Relaxed structures from a DFT study of these cases:
- a 2-atom Mo cluster on bare Si0.5Ge0.5(100), with buckled dimers (p(2×2))
- a single Mo adatom on bare Si0.5Ge0.5(100), with buckled dimers (p(2×2))
- a 3-atom Mo cluster on bare Si0.5Ge0.5(100), with buckled dimers (p(2×2))
- a 4-atom Mo cluster on bare Si0.5Ge0.5(100), with buckled dimers (p(2×2))
- a 5-atom Mo cluster on bare Si0.5Ge0.5(100), with buckled dimers (p(2×2))
- a 6-atom Mo cluster on bare Si0.5Ge0.5(100), with buckled dimers (p(2×2))

They can include metastable forms and reference structures, such as a clean host or a free molecule. Learned potentials proposed many of the starting structures, and made any amorphous part.

A slab (Ge28H16Mo2Si28, net moment 2 μB), relaxed in PBEsol with the first 32 atoms held:
74
Lattice="11.0667 0 0 0 11.0667 0 0 0 28" pbc="T T F"
H 3.598 0.842 2.015
H 9.121 0.841 2.006
H 4.704 1.916 2.021
H 10.257 1.954 2.036
H 0.807 3.582 2.037
H 6.372 3.599 2.017
H 1.93 4.685 2.029
H 7.483 4.721 2.046
H 9.133 6.326 2.044
H 3.584 6.371 2
H 4.724 7.488 2.036
H 10.237 7.505 2.044
H 0.831 9.102 2.049
H 6.342 9.119 2.042
H 1.928 10.234 2.017
H 7.467 10.225 2.018
Ge 2.767 0 2.959
Ge 8.3 0 2.959
Si 0 2.767 2.959
Ge 5.533 2.767 2.959
Ge 2.767 5.533 2.959
Si 8.3 5.533 2.959
Si 0 8.3 2.959
Si 5.533 8.3 2.959
Si 1.383 1.383 4.343
Ge 6.917 1.383 4.343
Si 4.15 4.15 4.343
Ge 9.683 4.15 4.343
Si 1.383 6.917 4.343
Si 6.917 6.917 4.343
Ge 4.15 9.683 4.343
Ge 9.683 9.683 4.343
Si 5.541 0.002 5.689
Si 2.712 2.81 5.681
Si 0.057 5.497 5.7
Ge 5.548 5.521 5.741
Ge 2.756 8.268 5.748
Si 8.266 8.303 5.658
Ge 11.056 0.059 5.763
Ge 8.344 2.739 5.812
Ge 4.14 1.411 6.989
Ge 9.638 6.872 6.958
Si 1.407 9.717 7.042
Si 6.924 4.139 7.109
Ge 6.972 9.744 7.08
Si 1.335 4.103 7.155
Si 9.74 1.41 7.268
Ge 4.11 6.852 7.256
Si 2.741 0.039 8.343
Ge 11.031 8.333 8.31
Ge 5.516 2.776 8.442
Si 8.315 5.518 8.401
Si 5.598 8.347 8.472
Ge 8.323 0.062 8.676
Si 0.049 2.744 8.676
Ge 2.701 5.38 8.698
Si 3.974 9.656 9.713
Si 6.917 6.812 9.771
Si 1.588 1.337 9.937
Ge 1.209 6.949 9.921
Si 9.705 9.556 9.893
Ge 9.441 4.04 10.013
Ge 6.806 1.478 10.056
Ge 4.107 3.891 10.103
Si 0.718 10.349 10.65
Si 10.111 6.224 10.661
Mo 6.17 9.042 10.863
Mo 4.638 7.436 11.028
Si 5.059 0.217 11.177
Si 5.828 5.218 11.214
Ge 8.546 7.973 11.372
Ge 2.322 8.665 11.361
Ge 3.272 2.015 11.644
Ge 7.596 3.365 11.61

A slab (Ge28H16Mo2Si28, net moment 2 μB), relaxed in rev-vdW-DF2 with the first 32 atoms held:
74
Lattice="11.0667 0 0 0 11.0667 0 0 0 28" pbc="T T F"
H 3.598 0.842 2.015
H 9.121 0.841 2.006
H 4.704 1.916 2.021
H 10.257 1.954 2.036
H 0.807 3.582 2.037
H 6.372 3.599 2.017
H 1.93 4.685 2.029
H 7.483 4.721 2.046
H 9.133 6.326 2.044
H 3.584 6.371 2
H 4.724 7.488 2.036
H 10.237 7.505 2.044
H 0.831 9.102 2.049
H 6.342 9.119 2.042
H 1.928 10.234 2.017
H 7.467 10.225 2.018
Ge 2.767 0 2.959
Ge 8.3 0 2.959
Si 0 2.767 2.959
Ge 5.533 2.767 2.959
Ge 2.767 5.533 2.959
Si 8.3 5.533 2.959
Si 0 8.3 2.959
Si 5.533 8.3 2.959
Si 1.383 1.383 4.343
Ge 6.917 1.383 4.343
Si 4.15 4.15 4.343
Ge 9.683 4.15 4.343
Si 1.383 6.917 4.343
Si 6.917 6.917 4.343
Ge 4.15 9.683 4.343
Ge 9.683 9.683 4.343
Si 5.54 0.002 5.711
Si 2.715 2.807 5.698
Si 0.056 5.5 5.721
Si 8.268 8.296 5.681
Ge 11.061 0.057 5.789
Ge 8.342 2.739 5.837
Ge 5.547 5.522 5.761
Ge 2.75 8.27 5.776
Ge 4.139 1.407 7.035
Ge 9.64 6.871 7.013
Si 6.914 4.134 7.149
Si 1.402 9.713 7.099
Ge 6.971 9.741 7.118
Si 1.338 4.103 7.181
Si 9.743 1.411 7.305
Ge 4.109 6.854 7.307
Si 2.741 0.032 8.406
Ge 11.027 8.33 8.399
Ge 5.512 2.776 8.515
Si 8.289 5.514 8.454
Si 5.603 8.359 8.541
Ge 8.324 0.062 8.73
Si 0.057 2.742 8.716
Ge 2.7 5.37 8.759
Si 3.976 9.661 9.812
Si 6.881 6.786 9.858
Si 1.568 1.315 10.001
Ge 1.234 6.948 10.032
Si 9.699 9.563 9.98
Ge 6.816 1.475 10.145
Ge 9.446 4.044 10.072
Ge 4.097 3.888 10.202
Si 10.163 6.198 10.819
Si 0.63 10.414 10.9
Mo 6.167 9.03 10.985
Mo 4.622 7.436 11.222
Si 5.066 0.219 11.292
Si 5.814 5.205 11.353
Ge 8.546 7.959 11.462
Ge 2.31 8.702 11.484
Ge 3.221 2.02 11.764
Ge 7.639 3.338 11.752

A slab (Ge28H16Mo2Si28), relaxed in PBEsol with the first 32 atoms held:
74
Lattice="11.0667 0 0 0 11.0667 0 0 0 28" pbc="T T F"
H 3.598 0.842 2.015
H 9.121 0.841 2.006
H 4.704 1.916 2.021
H 10.257 1.954 2.036
H 0.807 3.582 2.037
H 6.372 3.599 2.017
H 1.93 4.685 2.029
H 7.483 4.721 2.046
H 9.133 6.326 2.044
H 3.584 6.371 2
H 4.724 7.488 2.036
H 10.237 7.505 2.044
H 0.831 9.102 2.049
H 6.342 9.119 2.042
H 1.928 10.234 2.017
H 7.467 10.225 2.018
Ge 2.767 0 2.959
Ge 8.3 0 2.959
Si 0 2.767 2.959
Ge 5.533 2.767 2.959
Ge 2.767 5.533 2.959
Si 8.3 5.533 2.959
Si 0 8.3 2.959
Si 5.533 8.3 2.959
Si 1.383 1.383 4.343
Ge 6.917 1.383 4.343
Si 4.15 4.15 4.343
Ge 9.683 4.15 4.343
Si 1.383 6.917 4.343
Si 6.917 6.917 4.343
Ge 4.15 9.683 4.343
Ge 9.683 9.683 4.343
Si 5.529 0.014 5.718
Si 2.729 2.793 5.677
Si 0.024 5.53 5.703
Ge 5.564 5.498 5.713
Ge 2.751 8.278 5.734
Si 8.274 8.299 5.693
Ge -0.001 0.042 5.762
Ge 8.353 2.718 5.796
Ge 4.103 1.39 7.049
Ge 9.633 6.879 7.039
Si 1.288 4.068 7.087
Si 6.953 4.128 7.072
Si 1.395 9.693 7.052
Ge 6.983 9.771 7.131
Ge 4.188 6.911 7.173
Si 9.736 1.386 7.254
Ge 5.507 2.829 8.442
Si 8.214 5.541 8.413
Ge 11.046 8.351 8.396
Si 2.724 11.034 8.393
Ge 2.672 5.406 8.525
Si 5.642 8.374 8.534
Si 0.021 2.745 8.627
Ge 8.373 0.04 8.723
Si 4.088 9.724 9.842
Si 1.51 1.325 9.879
Ge 9.528 4.152 9.929
Si 6.978 6.901 9.893
Ge 1.392 7.035 9.999
Si 9.736 9.543 9.998
Ge 6.985 1.619 10.088
Ge 4.171 4.097 10.065
Mo 4.194 6.961 10.196
Si 4.85 0.756 10.597
Si 10.278 6.285 10.621
Si 0.595 10.509 10.969
Si 5.909 5.306 11.408
Ge 3.143 2.256 11.498
Ge 8.643 7.881 11.468
Ge 2.412 8.858 11.531
Ge 7.761 3.472 11.652
Mo 4.274 7.074 12.304

A slab (Ge28H16Mo2Si28), relaxed in rev-vdW-DF2 with the first 32 atoms held:
74
Lattice="11.0667 0 0 0 11.0667 0 0 0 28" pbc="T T F"
H 3.598 0.842 2.015
H 9.121 0.841 2.006
H 4.704 1.916 2.021
H 10.257 1.954 2.036
H 0.807 3.582 2.037
H 6.372 3.599 2.017
H 1.93 4.685 2.029
H 7.483 4.721 2.046
H 9.133 6.326 2.044
H 3.584 6.371 2
H 4.724 7.488 2.036
H 10.237 7.505 2.044
H 0.831 9.102 2.049
H 6.342 9.119 2.042
H 1.928 10.234 2.017
H 7.467 10.225 2.018
Ge 2.767 0 2.959
Ge 8.3 0 2.959
Si 0 2.767 2.959
Ge 5.533 2.767 2.959
Ge 2.767 5.533 2.959
Si 8.3 5.533 2.959
Si 0 8.3 2.959
Si 5.533 8.3 2.959
Si 1.383 1.383 4.343
Ge 6.917 1.383 4.343
Si 4.15 4.15 4.343
Ge 9.683 4.15 4.343
Si 1.383 6.917 4.343
Si 6.917 6.917 4.343
Ge 4.15 9.683 4.343
Ge 9.683 9.683 4.343
Si 5.529 0.013 5.737
Si 2.729 2.794 5.692
Si 0.029 5.53 5.72
Ge 5.564 5.498 5.737
Si 8.273 8.293 5.711
Ge 11.066 0.046 5.788
Ge 8.351 2.721 5.825
Ge 2.747 8.278 5.758
Ge 4.101 1.389 7.084
Si 1.295 4.074 7.116
Si 6.949 4.13 7.123
Ge 9.636 6.875 7.079
Si 1.393 9.694 7.094
Ge 4.19 6.915 7.223
Ge 6.977 9.762 7.166
Si 9.738 1.393 7.299
Si 2.72 11.035 8.445
Ge 5.499 2.832 8.513
Si 8.21 5.542 8.475
Ge 11.044 8.354 8.459
Ge 2.675 5.412 8.587
Si 5.635 8.377 8.608
Si 0.034 2.755 8.672
Ge 8.369 0.036 8.775
Si 1.505 1.327 9.945
Si 4.084 9.741 9.914
Ge 9.545 4.164 10.006
Si 6.984 6.906 9.975
Ge 1.397 7.046 10.092
Si 9.741 9.559 10.077
Ge 6.985 1.608 10.181
Ge 4.165 4.102 10.167
Mo 4.189 6.971 10.341
Si 4.848 0.746 10.755
Si 10.296 6.29 10.778
Si 0.55 10.57 11.124
Si 5.934 5.307 11.524
Ge 3.101 2.272 11.637
Ge 8.626 7.919 11.595
Ge 2.412 8.891 11.67
Ge 7.806 3.442 11.786
Mo 4.278 7.056 12.459

A slab (Ge28H16Mo3Si28), relaxed in r2SCAN+rVV10 with the first 32 atoms held:
75
Lattice="11.0667 0 0 0 11.0667 0 0 0 28" pbc="T T F"
H 3.598 0.842 2.015
H 9.121 0.841 2.006
H 4.704 1.916 2.021
H 10.257 1.954 2.036
H 0.807 3.582 2.037
H 6.372 3.599 2.017
H 1.93 4.685 2.029
H 7.483 4.721 2.046
H 9.133 6.326 2.044
H 3.584 6.371 2
H 4.724 7.488 2.036
H 10.237 7.505 2.044
H 0.831 9.102 2.049
H 6.342 9.119 2.042
H 1.928 10.234 2.017
H 7.467 10.225 2.018
Ge 2.767 0 2.959
Ge 8.3 0 2.959
Si 0 2.767 2.959
Ge 5.533 2.767 2.959
Ge 2.767 5.533 2.959
Si 8.3 5.533 2.959
Si 0 8.3 2.959
Si 5.533 8.3 2.959
Si 1.383 1.383 4.343
Ge 6.917 1.383 4.343
Si 4.15 4.15 4.343
Ge 9.683 4.15 4.343
Si 1.383 6.917 4.343
Si 6.917 6.917 4.343
Ge 4.15 9.683 4.343
Ge 9.683 9.683 4.343
Si 5.534 0 5.714
Si 2.717 2.808 5.691
Si 0.05 5.506 5.714
Ge 5.546 5.508 5.703
Ge 2.747 8.286 5.733
Si 8.269 8.299 5.681
Ge 11.06 0.058 5.773
Ge 8.346 2.732 5.798
Ge 4.126 1.406 7.014
Ge 9.668 6.902 6.993
Si 6.925 4.141 7.061
Si 1.417 9.722 7.057
Ge 6.95 9.715 7.134
Si 1.32 4.091 7.16
Ge 4.13 6.86 7.172
Si 9.739 1.425 7.269
Si 8.262 5.545 8.343
Si 2.664 0.119 8.372
Ge 5.521 2.808 8.418
Ge 11.015 8.392 8.353
Si 5.554 8.271 8.49
Ge 2.715 5.429 8.623
Ge 8.35 0.042 8.687
Si 0.036 2.755 8.714
Si 4.022 9.769 9.64
Si 7.049 6.8 9.883
Ge 1.26 6.987 9.903
Si 1.469 1.286 10.009
Ge 6.899 1.579 10.016
Ge 4.163 4.022 10.048
Ge 9.434 4.135 9.974
Si 9.865 9.71 9.965
Si 10.221 6.257 10.778
Mo 4.681 7.397 10.81
Mo 6.356 9.191 10.778
Si 5.012 0.492 11.063
Ge 2.15 8.877 11.211
Si 5.929 5.218 11.253
Ge 8.691 8.012 11.326
Si 0.389 10.718 11.452
Ge 3.17 2.235 11.585
Ge 7.706 3.355 11.717
Mo 4.473 9.37 12.153

A slab (Ge28H16Mo3Si28, net moment 2 μB), relaxed in r2SCAN+rVV10 with the first 32 atoms held:
75
Lattice="11.0667 0 0 0 11.0667 0 0 0 28" pbc="T T F"
H 3.598 0.842 2.015
H 9.121 0.841 2.006
H 4.704 1.916 2.021
H 10.257 1.954 2.036
H 0.807 3.582 2.037
H 6.372 3.599 2.017
H 1.93 4.685 2.029
H 7.483 4.721 2.046
H 9.133 6.326 2.044
H 3.584 6.371 2
H 4.724 7.488 2.036
H 10.237 7.505 2.044
H 0.831 9.102 2.049
H 6.342 9.119 2.042
H 1.928 10.234 2.017
H 7.467 10.225 2.018
Ge 2.767 0 2.959
Ge 8.3 0 2.959
Si 0 2.767 2.959
Ge 5.533 2.767 2.959
Ge 2.767 5.533 2.959
Si 8.3 5.533 2.959
Si 0 8.3 2.959
Si 5.533 8.3 2.959
Si 1.383 1.383 4.343
Ge 6.917 1.383 4.343
Si 4.15 4.15 4.343
Ge 9.683 4.15 4.343
Si 1.383 6.917 4.343
Si 6.917 6.917 4.343
Ge 4.15 9.683 4.343
Ge 9.683 9.683 4.343
Si 5.532 0.014 5.706
Si 2.716 2.81 5.689
Si 0.059 5.497 5.711
Ge 5.554 5.497 5.708
Ge 2.72 8.299 5.734
Si 8.29 8.284 5.677
Ge 0.002 0.05 5.769
Ge 8.332 2.747 5.802
Ge 4.121 1.403 7.013
Ge 9.688 6.893 6.993
Si 6.942 4.162 7.101
Ge 4.042 6.789 7.142
Si 1.393 9.72 7.09
Ge 6.955 9.716 7.094
Si 9.761 1.444 7.247
Si 1.343 4.102 7.176
Si 5.479 8.271 8.323
Si 2.735 0.049 8.39
Ge 5.508 2.807 8.418
Si 8.322 5.539 8.379
Ge 0.002 8.308 8.386
Ge 8.396 0.043 8.649
Si 0.038 2.767 8.715
Ge 2.676 5.432 8.706
Si 6.857 6.827 9.685
Si 4.064 9.652 9.669
Si 9.802 9.614 9.934
Si 1.554 1.318 9.968
Ge 6.876 1.491 9.977
Ge 9.646 4.344 9.984
Ge 1.171 6.907 9.998
Ge 4.131 3.971 10.06
Mo 6.589 9.396 10.28
Si 0.675 10.452 10.995
Si 5.03 0.379 11.066
Ge 8.766 7.791 11.143
Ge 7.661 3.514 11.242
Si 5.808 5.263 11.209
Ge 2.365 8.635 11.28
Si 10.54 6.045 11.519
Ge 3.266 2.15 11.581
Mo 6.355 7.584 12.083
Mo 4.755 9.16 12.083

A slab (Ge28H16Mo3Si28), relaxed in r2SCAN+rVV10 with the first 32 atoms held:
75
Lattice="11.0667 0 0 0 11.0667 0 0 0 28" pbc="T T F"
H 3.598 0.842 2.015
H 9.121 0.841 2.006
H 4.704 1.916 2.021
H 10.257 1.954 2.036
H 0.807 3.582 2.037
H 6.372 3.599 2.017
H 1.93 4.685 2.029
H 7.483 4.721 2.046
H 9.133 6.326 2.044
H 3.584 6.371 2
H 4.724 7.488 2.036
H 10.237 7.505 2.044
H 0.831 9.102 2.049
H 6.342 9.119 2.042
H 1.928 10.234 2.017
H 7.467 10.225 2.018
Ge 2.767 0 2.959
Ge 8.3 0 2.959
Si 0 2.767 2.959
Ge 5.533 2.767 2.959
Ge 2.767 5.533 2.959
Si 8.3 5.533 2.959
Si 0 8.3 2.959
Si 5.533 8.3 2.959
Si 1.383 1.383 4.343
Ge 6.917 1.383 4.343
Si 4.15 4.15 4.343
Ge 9.683 4.15 4.343
Si 1.383 6.917 4.343
Si 6.917 6.917 4.343
Ge 4.15 9.683 4.343
Ge 9.683 9.683 4.343
Si 5.535 0.002 5.712
Si 2.719 2.808 5.689
Si 0.052 5.502 5.714
Ge 5.546 5.507 5.696
Ge 2.741 8.292 5.734
Si 8.272 8.299 5.679
Ge 11.058 0.056 5.77
Ge 8.347 2.731 5.801
Ge 4.129 1.409 7.017
Ge 9.668 6.899 6.992
Si 6.924 4.146 7.059
Si 1.409 9.725 7.066
Ge 6.949 9.715 7.131
Si 1.325 4.088 7.169
Ge 4.131 6.859 7.163
Si 9.741 1.416 7.278
Si 8.254 5.554 8.346
Si 2.668 0.12 8.378
Ge 5.529 2.807 8.414
Ge 11.015 8.381 8.355
Si 5.544 8.276 8.481
Ge 2.722 5.433 8.627
Ge 8.346 0.037 8.698
Si 0.037 2.751 8.721
Si 4.025 9.774 9.644
Si 7.053 6.809 9.9
Ge 1.256 6.977 9.908
Si 1.488 1.284 10.026
Ge 6.914 1.603 10.029
Ge 4.182 4.024 10.041
Ge 9.426 4.145 9.968
Si 9.854 9.682 9.968
Si 10.2 6.269 10.745
Mo 4.679 7.393 10.796
Mo 6.37 9.201 10.752
Si 5.034 0.487 11.059
Ge 2.168 8.869 11.214
Si 5.921 5.223 11.271
Ge 8.69 8.008 11.377
Si 0.421 10.676 11.406
Ge 3.217 2.219 11.571
Ge 7.71 3.383 11.733
Mo 4.493 9.366 12.145

A slab (Ge28H16Mo3Si28), relaxed in r2SCAN+rVV10 with the first 32 atoms held:
75
Lattice="11.0667 0 0 0 11.0667 0 0 0 28" pbc="T T F"
H 3.598 0.842 2.015
H 9.121 0.841 2.006
H 4.704 1.916 2.021
H 10.257 1.954 2.036
H 0.807 3.582 2.037
H 6.372 3.599 2.017
H 1.93 4.685 2.029
H 7.483 4.721 2.046
H 9.133 6.326 2.044
H 3.584 6.371 2
H 4.724 7.488 2.036
H 10.237 7.505 2.044
H 0.831 9.102 2.049
H 6.342 9.119 2.042
H 1.928 10.234 2.017
H 7.467 10.225 2.018
Ge 2.767 0 2.959
Ge 8.3 0 2.959
Si 0 2.767 2.959
Ge 5.533 2.767 2.959
Ge 2.767 5.533 2.959
Si 8.3 5.533 2.959
Si 0 8.3 2.959
Si 5.533 8.3 2.959
Si 1.383 1.383 4.343
Ge 6.917 1.383 4.343
Si 4.15 4.15 4.343
Ge 9.683 4.15 4.343
Si 1.383 6.917 4.343
Si 6.917 6.917 4.343
Ge 4.15 9.683 4.343
Ge 9.683 9.683 4.343
Si 5.522 0.004 5.729
Si 2.719 2.813 5.68
Si 0.052 5.508 5.708
Ge 5.553 5.517 5.701
Ge 2.743 8.276 5.733
Si 8.268 8.306 5.693
Ge 0.005 0.028 5.754
Ge 8.342 2.739 5.801
Ge 4.103 1.409 7.021
Ge 9.653 6.881 6.992
Si 6.923 4.149 7.076
Si 1.373 9.679 7.071
Ge 6.954 9.733 7.144
Si 9.808 1.438 7.232
Si 1.348 4.108 7.15
Ge 4.144 6.871 7.161
Si 2.665 0.052 8.346
Ge 5.548 2.779 8.416
Si 8.309 5.498 8.371
Ge 10.992 8.331 8.408
Si 5.41 8.334 8.543
Ge 2.749 5.429 8.593
Ge 8.362 0.211 8.659
Si 0.071 2.768 8.682
Si 4.147 9.947 9.663
Ge 1.446 7.034 9.92
Si 1.538 1.323 9.951
Ge 4.285 4.13 10.01
Ge 9.56 4.164 9.97
Si 7.308 6.826 9.987
Mo 7.312 9.288 9.998
Ge 6.945 1.69 10.085
Si 9.851 9.595 10.087
Si 10.413 6.266 10.665
Mo 5.029 7.699 10.952
Si 0.722 10.49 11.122
Si 5.319 0.254 11.158
Ge 3.491 2.076 11.242
Si 5.935 5.367 11.32
Ge 2.59 8.797 11.265
Ge 7.765 3.51 11.719
Ge 8.883 7.867 11.692
Mo 6.445 9.153 12.063

A slab (Ge28H16Mo3Si28), relaxed in r2SCAN+rVV10 with the first 32 atoms held:
75
Lattice="11.0667 0 0 0 11.0667 0 0 0 28" pbc="T T F"
H 3.598 0.842 2.015
H 9.121 0.841 2.006
H 4.704 1.916 2.021
H 10.257 1.954 2.036
H 0.807 3.582 2.037
H 6.372 3.599 2.017
H 1.93 4.685 2.029
H 7.483 4.721 2.046
H 9.133 6.326 2.044
H 3.584 6.371 2
H 4.724 7.488 2.036
H 10.237 7.505 2.044
H 0.831 9.102 2.049
H 6.342 9.119 2.042
H 1.928 10.234 2.017
H 7.467 10.225 2.018
Ge 2.767 0 2.959
Ge 8.3 0 2.959
Si 0 2.767 2.959
Ge 5.533 2.767 2.959
Ge 2.767 5.533 2.959
Si 8.3 5.533 2.959
Si 0 8.3 2.959
Si 5.533 8.3 2.959
Si 1.383 1.383 4.343
Ge 6.917 1.383 4.343
Si 4.15 4.15 4.343
Ge 9.683 4.15 4.343
Si 1.383 6.917 4.343
Si 6.917 6.917 4.343
Ge 4.15 9.683 4.343
Ge 9.683 9.683 4.343
Si 5.533 0.009 5.695
Si 2.727 2.796 5.682
Si 0.04 5.517 5.707
Ge 5.558 5.505 5.726
Ge 2.731 8.298 5.745
Si 8.272 8.296 5.673
Ge 11.062 0.057 5.772
Ge 8.344 2.733 5.799
Ge 4.133 1.404 7.017
Ge 9.673 6.909 7.004
Si 1.277 4.041 7.128
Si 6.938 4.136 7.087
Si 1.387 9.712 7.079
Ge 6.952 9.735 7.088
Ge 4.093 6.843 7.177
Si 9.746 1.425 7.264
Si 8.33 5.492 8.348
Si 2.762 0.007 8.365
Ge 5.514 2.812 8.438
Ge 0.022 8.305 8.408
Ge 8.363 0.032 8.634
Ge 2.612 5.356 8.611
Si 5.642 8.379 8.556
Si 0.022 2.748 8.722
Si 6.913 6.673 9.777
Si 1.565 1.286 9.949
Si 9.703 9.546 9.92
Si 3.912 9.675 9.859
Ge 6.783 1.391 9.98
Ge 9.627 4.332 9.997
Ge 1.169 6.881 10.043
Ge 4.117 3.959 10.098
Mo 4.208 6.985 10.057
Si 0.63 10.38 10.865
Mo 6.178 8.9 10.987
Ge 7.593 3.442 11.212
Si 5.152 0.139 11.29
Ge 8.567 7.863 11.309
Si 5.816 5.284 11.362
Ge 2.337 8.681 11.465
Si 10.449 6.053 11.592
Ge 3.28 2.017 11.655
Mo 4.701 7.515 12.168

A slab (Ge28H16Mo3Si28), relaxed in r2SCAN+rVV10 with the first 32 atoms held:
75
Lattice="11.0667 0 0 0 11.0667 0 0 0 28" pbc="T T F"
H 3.598 0.842 2.015
H 9.121 0.841 2.006
H 4.704 1.916 2.021
H 10.257 1.954 2.036
H 0.807 3.582 2.037
H 6.372 3.599 2.017
H 1.93 4.685 2.029
H 7.483 4.721 2.046
H 9.133 6.326 2.044
H 3.584 6.371 2
H 4.724 7.488 2.036
H 10.237 7.505 2.044
H 0.831 9.102 2.049
H 6.342 9.119 2.042
H 1.928 10.234 2.017
H 7.467 10.225 2.018
Ge 2.767 0 2.959
Ge 8.3 0 2.959
Si 0 2.767 2.959
Ge 5.533 2.767 2.959
Ge 2.767 5.533 2.959
Si 8.3 5.533 2.959
Si 0 8.3 2.959
Si 5.533 8.3 2.959
Si 1.383 1.383 4.343
Ge 6.917 1.383 4.343
Si 4.15 4.15 4.343
Ge 9.683 4.15 4.343
Si 1.383 6.917 4.343
Si 6.917 6.917 4.343
Ge 4.15 9.683 4.343
Ge 9.683 9.683 4.343
Si 2.733 2.774 5.667
Si 0.046 5.524 5.702
Ge 5.56 5.51 5.728
Ge 2.739 8.295 5.744
Si 8.28 8.298 5.678
Si 5.527 11.056 5.721
Ge 11.048 0.066 5.76
Ge 8.322 2.752 5.792
Ge 4.085 1.358 7.047
Ge 9.67 6.907 7.018
Si 1.361 4.092 7.076
Si 6.953 4.155 7.125
Si 1.375 9.729 7.061
Ge 6.925 9.674 7.116
Si 9.702 1.425 7.242
Ge 4.183 6.927 7.181
Ge 5.545 2.717 8.419
Si 8.336 5.541 8.426
Ge 11.025 8.409 8.387
Si 2.692 11.035 8.438
Ge 2.83 5.363 8.493
Ge 8.257 0.056 8.619
Si 11.055 2.842 8.584
Si 5.655 8.236 8.572
Ge 1.218 6.672 9.709
Si 4.334 9.779 9.717
Si 1.415 1.485 9.875
Si 7.133 6.933 9.908
Si 9.56 9.637 9.936
Ge 4.15 3.969 10.016
Ge 9.665 4.303 9.996
Ge 6.805 1.444 10.073
Si 6.289 4.859 10.661
Mo 0.373 8.542 11.09
Mo 2.533 10.701 11.051
Si 4.957 0.424 11.348
Ge 2.985 8.111 11.344
Si 11.019 0.058 11.367
Ge 7.892 3.246 11.519
Si 10.529 6.138 11.46
Ge 3.15 2.272 11.602
Ge 8.685 7.935 11.583
Mo 1.395 9.67 12.84

A slab (Ge28H16Mo3Si28), relaxed in PBEsol with the first 32 atoms held:
75
Lattice="11.0667 0 0 0 11.0667 0 0 0 28" pbc="T T F"
H 3.598 0.842 2.015
H 9.121 0.841 2.006
H 4.704 1.916 2.021
H 10.257 1.954 2.036
H 0.807 3.582 2.037
H 6.372 3.599 2.017
H 1.93 4.685 2.029
H 7.483 4.721 2.046
H 9.133 6.326 2.044
H 3.584 6.371 2
H 4.724 7.488 2.036
H 10.237 7.505 2.044
H 0.831 9.102 2.049
H 6.342 9.119 2.042
H 1.928 10.234 2.017
H 7.467 10.225 2.018
Ge 2.767 0 2.959
Ge 8.3 0 2.959
Si 0 2.767 2.959
Ge 5.533 2.767 2.959
Ge 2.767 5.533 2.959
Si 8.3 5.533 2.959
Si 0 8.3 2.959
Si 5.533 8.3 2.959
Si 1.383 1.383 4.343
Ge 6.917 1.383 4.343
Si 4.15 4.15 4.343
Ge 9.683 4.15 4.343
Si 1.383 6.917 4.343
Si 6.917 6.917 4.343
Ge 4.15 9.683 4.343
Ge 9.683 9.683 4.343
Si 5.532 0.005 5.712
Si 2.716 2.811 5.686
Si 0.058 5.5 5.714
Ge 5.549 5.503 5.692
Ge 2.735 8.293 5.739
Si 8.276 8.297 5.676
Ge 11.059 0.056 5.773
Ge 8.35 2.727 5.81
Ge 4.13 1.417 7.018
Ge 9.676 6.903 6.993
Si 6.927 4.154 7.063
Si 1.406 9.727 7.079
Ge 6.956 9.72 7.123
Si 1.321 4.08 7.168
Ge 4.12 6.844 7.157
Si 9.745 1.408 7.287
Si 8.25 5.572 8.346
Si 2.664 0.133 8.376
Ge 5.531 2.818 8.421
Si 5.556 8.256 8.439
Ge 11.012 8.384 8.381
Ge 2.72 5.421 8.639
Ge 8.345 0.036 8.721
Si 0.038 2.745 8.727
Si 4.048 9.778 9.604
Si 7.08 6.831 9.915
Ge 1.27 6.976 9.932
Si 1.49 1.281 10.034
Ge 6.943 1.643 10.039
Ge 9.411 4.14 9.959
Si 9.837 9.67 10.01
Ge 4.182 4.021 10.066
Si 10.138 6.325 10.65
Mo 4.689 7.397 10.727
Mo 6.407 9.224 10.651
Si 5.057 0.486 11.006
Ge 2.206 8.886 11.198
Si 5.914 5.251 11.28
Si 0.437 10.669 11.429
Ge 8.666 8.033 11.489
Ge 3.235 2.181 11.588
Ge 7.699 3.441 11.76
Mo 4.553 9.361 12.084

A slab (Ge28H16Mo3Si28), relaxed in rev-vdW-DF2 with the first 32 atoms held:
75
Lattice="11.0667 0 0 0 11.0667 0 0 0 28" pbc="T T F"
H 3.598 0.842 2.015
H 9.121 0.841 2.006
H 4.704 1.916 2.021
H 10.257 1.954 2.036
H 0.807 3.582 2.037
H 6.372 3.599 2.017
H 1.93 4.685 2.029
H 7.483 4.721 2.046
H 9.133 6.326 2.044
H 3.584 6.371 2
H 4.724 7.488 2.036
H 10.237 7.505 2.044
H 0.831 9.102 2.049
H 6.342 9.119 2.042
H 1.928 10.234 2.017
H 7.467 10.225 2.018
Ge 2.767 0 2.959
Ge 8.3 0 2.959
Si 0 2.767 2.959
Ge 5.533 2.767 2.959
Ge 2.767 5.533 2.959
Si 8.3 5.533 2.959
Si 0 8.3 2.959
Si 5.533 8.3 2.959
Si 1.383 1.383 4.343
Ge 6.917 1.383 4.343
Si 4.15 4.15 4.343
Ge 9.683 4.15 4.343
Si 1.383 6.917 4.343
Si 6.917 6.917 4.343
Ge 4.15 9.683 4.343
Ge 9.683 9.683 4.343
Si 5.529 0.004 5.734
Si 2.717 2.809 5.702
Si 0.058 5.504 5.732
Ge 5.552 5.503 5.712
Si 8.273 8.291 5.696
Ge 11.064 0.057 5.797
Ge 8.348 2.73 5.837
Ge 2.734 8.294 5.762
Ge 9.673 6.899 7.037
Ge 4.126 1.415 7.062
Si 6.924 4.156 7.111
Si 1.409 9.727 7.125
Si 1.323 4.082 7.191
Ge 4.135 6.854 7.2
Ge 6.943 9.707 7.162
Si 9.745 1.409 7.324
Si 2.664 0.125 8.447
Si 8.242 5.571 8.412
Ge 11.008 8.39 8.446
Ge 5.524 2.825 8.491
Si 5.549 8.262 8.539
Ge 2.731 5.417 8.679
Ge 8.343 0.023 8.763
Si 0.044 2.748 8.76
Si 4.041 9.778 9.709
Ge 9.427 4.134 10.028
Si 7.087 6.81 10.025
Ge 1.301 6.988 10.008
Si 1.474 1.292 10.099
Ge 6.941 1.623 10.114
Si 9.83 9.678 10.09
Ge 4.179 4.038 10.161
Si 10.194 6.301 10.787
Mo 6.409 9.22 10.777
Mo 4.686 7.391 10.856
Si 5.05 0.497 11.152
Si 5.928 5.245 11.422
Ge 2.175 8.905 11.356
Si 0.367 10.738 11.549
Ge 8.691 8.02 11.61
Ge 3.181 2.224 11.719
Ge 7.736 3.394 11.886
Mo 4.549 9.363 12.223
